Relaxed point defects in BaBPO5 (P3221)

Each is one defect in a periodic cell, named by the atoms that it adds and removes. Nearby atoms may have rearranged, and its site needn't be the most stable one. Unless it was free, the lattice is the bulk crystal's, which may come from another functional.

One B vacancy (B8Ba9O45P9, net moment 1 μB), relaxed in r2SCAN:
71
Lattice="3.5681 -6.1801 6.9965 -7.1362 0 6.9965 0 0 -20.9896" pbc="T T T"
O -1.638 -1.099 -16.545
Ba -4.299 -0.023 -16.272
P 2.119 -3.797 -15.135
O 0.952 -3.729 -14.19
Ba -1.397 -2.39 -14.046
O -3.538 -0.818 -13.669
O 3.275 -6.107 -12.808
O -5.35 -0.783 -11.89
O 0.065 -5.409 -11.821
O -2.406 -3.189 -11.677
B 0.333 -0.723 -11.715
Ba 2.148 -3.751 -11.6
B -6.815 -0.507 -11.637
O -0.236 -2.028 -11.48
P -1.505 -2.59 -10.603
O -2.142 -1.447 -9.848
O -0.919 -3.6 -9.628
B 2.905 -6.135 -9.278
O 1.928 -5.012 -8.995
O -4.786 -2.612 -9.024
O -7 -0.215 -8.103
O -3.732 -4.157 -7.287
O 1.052 -3.407 -7.214
Ba -1.442 -2.38 -7.23
B -3.244 -5.57 -6.996
O -1.779 -5.294 -6.768
O -3.606 -0.93 -6.761
P -0.808 -6.102 -5.806
P -4.356 -0.046 -5.816
O 3.291 -6.139 -5.748
O -0.078 -5.163 -4.896
O -5.344 -0.938 -4.926
Ba 2.116 -3.801 -4.483
O -2.566 -2.617 -4.456
O -0.18 -1.982 -4.466
O -3.446 -5.88 -3.461
P -1.407 -2.397 -3.535
O -1.02 -3.489 -2.583
O -1.632 -1.113 -2.619
Ba -0.704 -6.151 -2.318
O -6.815 -0.507 -2.311
B -0.64 -0.006 -2.344
O -4.46 -2.642 -2.05
O 1.602 -4.924 -1.885
O 0.125 -0.241 -1.153
P -4.92 -3.722 -1.11
P 2.098 -3.739 -1.108
O -3.722 -4.172 -0.165
O 1.177 -3.264 -0.002
Ba -1.373 -2.437 0.006
B -3.232 -5.566 0.056
O -3.558 -0.877 0.213
O -1.758 -5.316 0.32
O 3.337 -6.15 1.14
P -4.297 -0.056 1.22
O 0.021 -5.379 2.122
O -5.317 -0.914 2.064
B -6.771 -0.626 2.352
O -2.568 -2.584 2.589
O -0.176 -1.921 2.591
O -3.348 -6.017 3.547
P -1.398 -2.357 3.503
O -0.996 -3.504 4.391
Ba -0.563 -6.155 4.682
O 1.963 -5.04 4.872
O -4.522 -2.646 4.973
O -3.654 -4.221 6.693
O -1.711 -5.301 7.313
B -3.108 -5.27 7.374
Ba -5.021 -3.62 9.426
O -3.377 -5.97 10.49
